Relaxed structures: I41/a BaWO4(001) on F-43m GaP(100)

1 cell of BaWO4(001) on 2 of GaP(100), with [010] along [001]; the film is strained by −3.1% and −3.1% in the plane and +2.7% along its normal. The learned potential PET-MAD placed the film on the substrate, for up to three pairs of terminations. DFT then relaxed up to 6 Å on each side of the interface, with the rest of the substrate held and the rest of the film rigid, and the same atoms of each slab alone.

The interface (6 Ba, 14 Ga, 24 O, 14 P and 6 W atoms), relaxed in r2SCAN+rVV10:
64
Lattice="3.8427 3.8427 0 -3.8427 3.8427 0 0 0 50.4" pbc="T T F"
Ga 1.922 1.923 6.841
P -1.916 3.591 6.972
P 1.925 4.096 6.972
Ga -3.838 3.842 8.418
Ga 0.003 3.841 8.419
P 0.007 1.92 9.804
P -0.002 5.763 9.802
Ga -1.92 1.922 11.151
Ga -1.917 5.763 11.158
P -1.921 3.843 12.512
P 1.921 3.843 12.512
Ga 0 0 13.87
Ga 0 3.843 13.87
P 0 1.921 15.229
P 0 5.764 15.229
Ga -1.921 1.921 16.587
Ga 1.921 1.921 16.587
P -1.921 3.843 17.946
P 1.921 3.843 17.946
Ga 0 0 19.318
Ga 0 3.842 19.294
P 0.023 1.939 20.663
P -0.023 5.744 20.662
Ga 1.921 5.763 21.977
Ga -1.92 5.761 22.083
P -2.169 3.771 23.441
P 2.174 3.91 23.436
Ga 0.003 3.839 23.986
O 0.45 2.445 25.504
O -0.435 5.234 25.499
W -1.918 5.746 26.379
Ba 1.932 5.737 26.403
O 2.387 3.257 27.419
O -2.387 4.376 27.396
O -0.412 2.423 28.668
O 0.429 5.211 28.665
W 0.012 3.817 29.687
Ba 0.013 7.66 29.671
O 1.421 3.445 30.705
O -1.396 4.192 30.703
O -0.5 1.522 31.884
O 0.526 6.115 31.881
Ba -1.909 5.739 32.906
W 1.933 5.738 32.907
O -1.538 3.305 33.93
O 1.559 4.328 33.93
O 0.386 1.384 35.105
O -0.36 6.25 35.107
Ba 0.011 3.817 36.132
W 0.013 7.661 36.129
O -2.422 3.445 37.155
O 2.447 4.192 37.153
O 0.526 2.272 38.331
O -0.5 5.364 38.334
W -1.91 5.738 39.353
Ba 1.933 5.74 39.356
O 2.328 3.3 40.37
O -2.31 4.334 40.37
O -0.398 2.353 41.561
O 0.414 5.279 41.556
W 0.008 3.817 42.514
Ba 0.008 7.659 42.613
O 1.395 3.446 43.54
O -1.379 4.195 43.538

The strained slab of I41/a BaWO4(001) alone (6 Ba, 24 O and 6 W atoms), relaxed in r2SCAN+rVV10:
36
Lattice="3.8427 3.8427 0 -3.8427 3.8427 0 0 0 32" pbc="T T F"
O 0.534 2.3 7.008
O -0.539 5.429 6.999
Ba 1.923 5.709 7.921
W -1.931 5.745 8.036
O 2.286 3.343 9.038
O -2.329 4.25 8.95
O 0.385 5.213 10.139
O -0.391 2.394 10.15
W 0.017 3.802 11.164
Ba 0.021 7.646 11.177
O 1.428 3.433 12.188
O -1.389 4.18 12.186
O -0.493 1.509 13.366
O 0.533 6.103 13.364
Ba -1.902 5.727 14.388
W 1.94 5.726 14.389
O -1.531 3.293 15.413
O 1.566 4.316 15.413
O 0.393 1.372 16.588
O -0.353 6.238 16.59
Ba 0.018 3.805 17.614
W 0.02 7.648 17.612
O -2.415 3.433 18.638
O 2.454 4.18 18.636
O 0.533 2.26 19.814
O -0.493 5.352 19.817
W -1.903 5.726 20.836
Ba 1.941 5.728 20.839
O 2.335 3.288 21.853
O -2.303 4.322 21.853
O -0.391 2.341 23.043
O 0.421 5.267 23.039
W 0.015 3.805 23.997
Ba 0.015 7.646 24.096
O 1.402 3.434 25.023
O -1.372 4.183 25.02

The interface (6 Ba, 14 Ga, 24 O, 14 P and 6 W atoms), relaxed in r2SCAN+rVV10:
64
Lattice="3.8427 3.8427 0 -3.8427 3.8427 0 0 0 51.84" pbc="T T F"
P -1.919 3.831 6.645
Ga -3.376 3.841 8.338
Ga -0.467 3.842 8.342
P 0.002 1.92 9.62
P 0 5.765 9.62
Ga 1.923 1.947 11
Ga 1.922 5.737 10.998
P -1.922 3.842 12.342
P 1.921 3.842 12.369
Ga 0 0 13.709
Ga 0 3.843 13.709
P 0 1.921 15.067
P 0 5.764 15.067
Ga -1.921 1.921 16.426
Ga 1.921 1.921 16.426
P -1.921 3.843 17.784
P 1.921 3.843 17.784
Ga 0 0 19.143
Ga 0 3.843 19.143
P 0.023 1.929 20.499
P -0.01 5.756 20.506
Ga -1.913 1.942 21.826
Ga -1.913 5.741 21.901
P 1.976 3.889 23.195
P -2.008 3.805 23.275
Ga 0.02 3.466 24.334
Ga -0.088 0.173 24.764
P 0.28 2.042 25.992
O -0.392 6.724 26.269
O 0.933 4.387 27.579
W 2.307 3.275 27.709
Ba -1.722 3.158 28.089
O 3.377 4.295 28.709
O -1.83 5.736 28.785
O -0.044 3.506 30.283
O 0.921 6.267 30.35
Ba 0.412 1.067 31.229
W 0.408 4.873 31.324
O 1.809 4.475 32.331
O -1.008 5.223 32.329
O -0.112 2.552 33.51
O -2.929 3.302 33.507
W -1.522 2.926 34.533
Ba 2.322 2.927 34.532
O -1.15 4.336 35.556
O 1.947 5.359 35.556
O 0.774 2.415 36.731
O 0.028 7.28 36.733
W 0.401 1.005 37.755
Ba 0.399 4.847 37.758
O -1.008 1.38 38.779
O -2.034 4.475 38.781
O 0.914 3.302 39.958
O -0.112 6.394 39.96
Ba -1.521 2.927 40.982
W 2.321 2.925 40.979
O 2.716 4.33 41.996
O -1.922 5.364 41.996
O -0.01 3.384 43.187
O 0.802 6.309 43.182
W 0.396 4.847 44.14
Ba 0.396 1.003 44.239
O 1.783 4.476 45.166
O -0.991 5.225 45.163
